Relaxed structures from a DFT study of aniline adsorbed on Si(100)-(2×1), with one Cl on each dimer atom

They can include metastable forms and reference structures, such as a clean host or a free molecule. Learned potentials proposed many of the starting structures, and made any amorphous part.

A slab (C6Cl8H23NSi56), relaxed in r2SCAN+rVV10 with the first 32 atoms held:
94
Lattice="10.8715 0 0 0 10.8715 0 0 0 32" pbc="T T F"
H 0.805 0.805 5.004
H 6.24 0.804 5
H 1.913 1.913 5.004
H 7.35 1.914 5
H 3.523 3.523 5.004
H 8.958 3.522 5
H 4.63 4.63 5.004
H 10.068 4.632 5
H 0.804 6.24 5
H 6.241 6.241 5.004
H 7.348 7.348 5.004
H 1.914 7.35 5
H 3.522 8.958 5
H 8.959 8.959 5.004
H 4.632 10.068 5
H 10.066 10.066 5.004
Si 0 0 5.927
Si 5.436 0 5.927
Si 2.718 2.718 5.927
Si 8.154 2.718 5.927
Si 0 5.436 5.927
Si 5.436 5.436 5.927
Si 2.718 8.154 5.927
Si 8.154 8.154 5.927
Si 4.077 1.359 7.286
Si 9.513 1.359 7.286
Si 1.359 4.077 7.286
Si 6.795 4.077 7.286
Si 4.077 6.795 7.286
Si 9.513 6.795 7.286
Si 1.359 9.513 7.286
Si 6.795 9.513 7.286
Si 8.133 0.021 8.642
Si 5.459 2.696 8.643
Si 10.85 2.74 8.642
Si 8.177 5.413 8.644
Si 2.697 5.457 8.642
Si 0.023 8.131 8.644
Si 5.415 8.174 8.642
Si 2.74 10.849 8.643
Si 1.358 1.359 9.922
Si 4.077 4.079 9.921
Si 6.796 6.794 9.922
Si 9.513 9.512 9.922
Si 6.798 1.358 10.076
Si 9.516 4.076 10.078
Si 1.36 6.792 10.078
Si 4.078 9.509 10.076
Si 10.87 0 11.244
Si 2.717 2.72 11.241
Si 5.436 5.437 11.245
Si 8.156 8.152 11.244
Si 8.159 2.716 11.474
Si 0.003 5.434 11.478
Si 2.721 8.149 11.474
Si 5.441 10.867 11.469
Si 9.58 1.291 12.732
Si 4.015 1.422 12.709
Si 1.428 4.008 12.732
Si 6.734 4.143 12.719
Si 4.146 6.729 12.733
Si 9.449 6.859 12.726
Si 6.863 9.444 12.723
Si 1.293 9.573 12.717
Si 2.225 0.493 13.923
Si 0.515 2.203 13.94
Si 4.941 3.212 13.925
Si 3.232 4.923 13.941
Si 7.65 5.939 13.938
Si 5.942 7.653 13.946
Si 10.369 8.658 13.937
Si 8.655 10.366 13.944
Cl 5.455 2.675 15.847
Cl 2.764 10.845 15.842
Cl 0.039 2.682 15.89
Cl 2.754 5.4 15.891
Cl 8.149 5.433 15.872
Cl 0.004 8.16 15.871
Cl 5.465 8.168 15.878
Cl 8.141 10.846 15.876
H 2.566 1.638 18.379
H 3.788 2.775 18.354
C 4.403 0.899 18.841
N 3.459 1.912 18.759
C 5.769 1.197 18.906
H 6.09 2.233 18.864
H 2.95 10.184 18.897
C 4.007 10.43 18.926
C 6.706 0.183 19.04
H 7.758 0.438 19.091
H 4.622 8.393 19.122
C 4.952 9.424 19.058
C 6.31 9.723 19.111
H 7.045 8.935 19.212

A slab (C6Cl8H23NSi56), relaxed in r2SCAN+rVV10 with the first 32 atoms held:
94
Lattice="10.8715 0 0 0 10.8715 0 0 0 32" pbc="T T F"
H 0.805 0.805 5.004
H 6.24 0.804 5
H 1.913 1.913 5.004
H 7.35 1.914 5
H 3.523 3.523 5.004
H 8.958 3.522 5
H 4.63 4.63 5.004
H 10.068 4.632 5
H 0.804 6.24 5
H 6.241 6.241 5.004
H 7.348 7.348 5.004
H 1.914 7.35 5
H 3.522 8.958 5
H 8.959 8.959 5.004
H 4.632 10.068 5
H 10.066 10.066 5.004
Si 0 0 5.927
Si 5.436 0 5.927
Si 2.718 2.718 5.927
Si 8.154 2.718 5.927
Si 0 5.436 5.927
Si 5.436 5.436 5.927
Si 2.718 8.154 5.927
Si 8.154 8.154 5.927
Si 4.077 1.359 7.286
Si 9.513 1.359 7.286
Si 1.359 4.077 7.286
Si 6.795 4.077 7.286
Si 4.077 6.795 7.286
Si 9.513 6.795 7.286
Si 1.359 9.513 7.286
Si 6.795 9.513 7.286
Si 8.132 0.022 8.644
Si 5.458 2.696 8.642
Si 10.85 2.74 8.644
Si 8.176 5.414 8.642
Si 2.696 5.457 8.644
Si 0.021 8.133 8.642
Si 5.415 8.176 8.643
Si 2.74 10.85 8.642
Si 1.359 1.358 9.922
Si 4.077 4.075 9.922
Si 6.798 6.795 9.921
Si 9.514 9.513 9.924
Si 6.795 1.361 10.078
Si 9.511 4.077 10.078
Si 1.357 6.795 10.077
Si 4.077 9.515 10.076
Si 0 0.001 11.246
Si 2.719 2.715 11.244
Si 5.439 5.434 11.241
Si 8.157 8.152 11.245
Si 5.435 0.003 11.474
Si 8.154 2.719 11.478
Si 10.868 5.436 11.474
Si 2.715 8.158 11.47
Si 9.579 1.293 12.729
Si 4.01 1.424 12.73
Si 1.423 4.01 12.718
Si 6.729 4.144 12.73
Si 4.14 6.729 12.711
Si 9.448 6.862 12.732
Si 6.864 9.451 12.72
Si 1.292 9.578 12.727
Si 2.213 0.502 13.943
Si 0.505 2.217 13.94
Si 4.923 3.231 13.937
Si 3.213 4.941 13.927
Si 7.644 5.947 13.941
Si 5.933 7.655 13.921
Si 10.373 8.655 13.95
Si 8.66 10.365 13.94
Cl 5.404 8.17 15.847
Cl 0.011 2.724 15.875
Cl 5.408 2.747 15.884
Cl 2.709 5.452 15.852
Cl 8.117 5.471 15.892
Cl 0.013 8.163 15.88
Cl 2.705 10.866 15.878
Cl 8.154 10.864 15.874
H 5.55 6.54 18.223
H 4.896 5.018 18.438
H 4.285 8.571 18.616
N 4.875 5.984 18.725
C 3.61 6.54 18.837
C 3.427 7.927 18.772
C 2.161 8.476 18.916
H 2.041 9.552 18.859
H 2.622 4.651 19.123
C 2.492 5.727 19.065
C 1.052 7.664 19.132
C 1.232 6.287 19.207
H 0.067 8.098 19.247
H 0.381 5.638 19.379

A slab (C6Cl8H23NSi56), relaxed in r2SCAN+rVV10 with the first 32 atoms held:
94
Lattice="10.8715 0 0 0 10.8715 0 0 0 32" pbc="T T F"
H 0.805 0.805 5.004
H 6.24 0.804 5
H 1.913 1.913 5.004
H 7.35 1.914 5
H 3.523 3.523 5.004
H 8.958 3.522 5
H 4.63 4.63 5.004
H 10.068 4.632 5
H 0.804 6.24 5
H 6.241 6.241 5.004
H 7.348 7.348 5.004
H 1.914 7.35 5
H 3.522 8.958 5
H 8.959 8.959 5.004
H 4.632 10.068 5
H 10.066 10.066 5.004
Si 0 0 5.927
Si 5.436 0 5.927
Si 2.718 2.718 5.927
Si 8.154 2.718 5.927
Si 0 5.436 5.927
Si 5.436 5.436 5.927
Si 2.718 8.154 5.927
Si 8.154 8.154 5.927
Si 4.077 1.359 7.286
Si 9.513 1.359 7.286
Si 1.359 4.077 7.286
Si 6.795 4.077 7.286
Si 4.077 6.795 7.286
Si 9.513 6.795 7.286
Si 1.359 9.513 7.286
Si 6.795 9.513 7.286
Si 8.132 0.022 8.643
Si 5.458 2.696 8.642
Si 10.85 2.74 8.644
Si 8.176 5.414 8.642
Si 2.696 5.458 8.643
Si 0.022 8.133 8.642
Si 5.414 8.176 8.643
Si 2.739 10.85 8.642
Si 1.359 1.358 9.923
Si 4.077 4.075 9.921
Si 6.797 6.795 9.922
Si 9.514 9.513 9.922
Si 6.795 1.36 10.078
Si 9.511 4.077 10.078
Si 1.357 6.795 10.076
Si 4.077 9.515 10.076
Si -0.001 0 11.246
Si 2.72 2.715 11.244
Si 5.437 5.434 11.241
Si 8.156 8.155 11.244
Si 5.436 0.003 11.474
Si 8.153 2.718 11.477
Si 10.869 5.437 11.473
Si 2.714 8.157 11.469
Si 9.578 1.293 12.729
Si 4.01 1.424 12.731
Si 1.42 4.007 12.718
Si 6.728 4.144 12.729
Si 4.142 6.733 12.711
Si 9.447 6.861 12.729
Si 6.861 9.449 12.719
Si 1.293 9.58 12.726
Si 2.218 0.498 13.948
Si 0.507 2.211 13.94
Si 4.925 3.229 13.939
Si 3.216 4.938 13.917
Si 7.64 5.949 13.935
Si 5.93 7.659 13.93
Si 10.369 8.659 13.942
Si 8.654 10.367 13.94
Cl 2.699 5.466 15.843
Cl 0.009 2.717 15.874
Cl 5.401 2.76 15.892
Cl 8.124 5.461 15.883
Cl 0.003 8.167 15.878
Cl 5.428 8.155 15.857
Cl 2.717 10.855 15.876
Cl 8.146 10.864 15.873
H 4.277 5.224 18.214
H 5.834 5.772 18.467
H 2.328 6.632 18.558
N 4.865 5.859 18.731
C 3.028 7.442 18.733
C 4.396 7.16 18.834
H 1.506 8.942 18.77
C 2.568 8.744 18.86
C 5.28 8.216 19.088
C 3.451 9.792 19.099
H 6.342 8.01 19.174
C 4.809 9.514 19.216
H 3.087 10.807 19.202
H 5.513 10.315 19.408

A slab (C6Cl8H23NSi56), relaxed in r2SCAN+rVV10 with the first 32 atoms held:
94
Lattice="10.8715 0 0 0 10.8715 0 0 0 32" pbc="T T F"
H 0.805 0.805 5.004
H 6.24 0.804 5
H 1.913 1.913 5.004
H 7.35 1.914 5
H 3.523 3.523 5.004
H 8.958 3.522 5
H 4.63 4.63 5.004
H 10.068 4.632 5
H 0.804 6.24 5
H 6.241 6.241 5.004
H 7.348 7.348 5.004
H 1.914 7.35 5
H 3.522 8.958 5
H 8.959 8.959 5.004
H 4.632 10.068 5
H 10.066 10.066 5.004
Si 0 0 5.927
Si 5.436 0 5.927
Si 2.718 2.718 5.927
Si 8.154 2.718 5.927
Si 0 5.436 5.927
Si 5.436 5.436 5.927
Si 2.718 8.154 5.927
Si 8.154 8.154 5.927
Si 4.077 1.359 7.286
Si 9.513 1.359 7.286
Si 1.359 4.077 7.286
Si 6.795 4.077 7.286
Si 4.077 6.795 7.286
Si 9.513 6.795 7.286
Si 1.359 9.513 7.286
Si 6.795 9.513 7.286
Si 8.132 0.022 8.642
Si 5.458 2.696 8.644
Si 10.85 2.74 8.641
Si 8.175 5.414 8.643
Si 2.697 5.457 8.642
Si 0.022 8.132 8.644
Si 5.414 8.176 8.641
Si 2.74 10.85 8.643
Si 1.359 1.36 9.922
Si 4.076 4.076 9.923
Si 6.793 6.795 9.92
Si 9.512 9.515 9.922
Si 6.795 1.357 10.078
Si 9.513 4.075 10.075
Si 1.362 6.794 10.076
Si 4.079 9.513 10.077
Si 0 0.003 11.244
Si 2.718 2.717 11.246
Si 5.434 5.438 11.243
Si 8.151 8.155 11.241
Si 5.436 0 11.478
Si 8.155 2.715 11.474
Si 0.003 5.432 11.469
Si 2.721 8.154 11.473
Si 9.579 1.294 12.73
Si 4.01 1.424 12.73
Si 1.426 4.011 12.726
Si 6.726 4.138 12.719
Si 4.143 6.729 12.728
Si 9.451 6.861 12.711
Si 6.862 9.447 12.729
Si 1.295 9.579 12.718
Si 2.213 0.499 13.941
Si 0.506 2.215 13.942
Si 4.929 3.226 13.94
Si 3.217 4.937 13.944
Si 7.657 5.935 13.919
Si 5.947 7.644 13.94
Si 10.377 8.648 13.93
Si 8.667 10.359 13.936
Cl 8.186 5.417 15.846
Cl 0.015 2.72 15.879
Cl 5.432 2.73 15.876
Cl 2.702 5.45 15.868
Cl 5.469 8.12 15.89
Cl 10.868 8.145 15.855
Cl 8.178 10.85 15.881
Cl 2.707 10.86 15.874
H 7.89 6.907 18.258
H 9.535 5.143 18.531
H 8.235 8.512 18.567
H 1.062 4.615 18.687
C 10.254 5.935 18.716
C 0.734 5.641 18.809
N 8.451 7.553 18.79
C 9.803 7.253 18.862
H 2.721 6.409 19.128
C 1.666 6.644 19.055
C 10.742 8.257 19.125
C 1.22 7.952 19.217
H 10.405 9.282 19.242
H 1.93 8.747 19.415
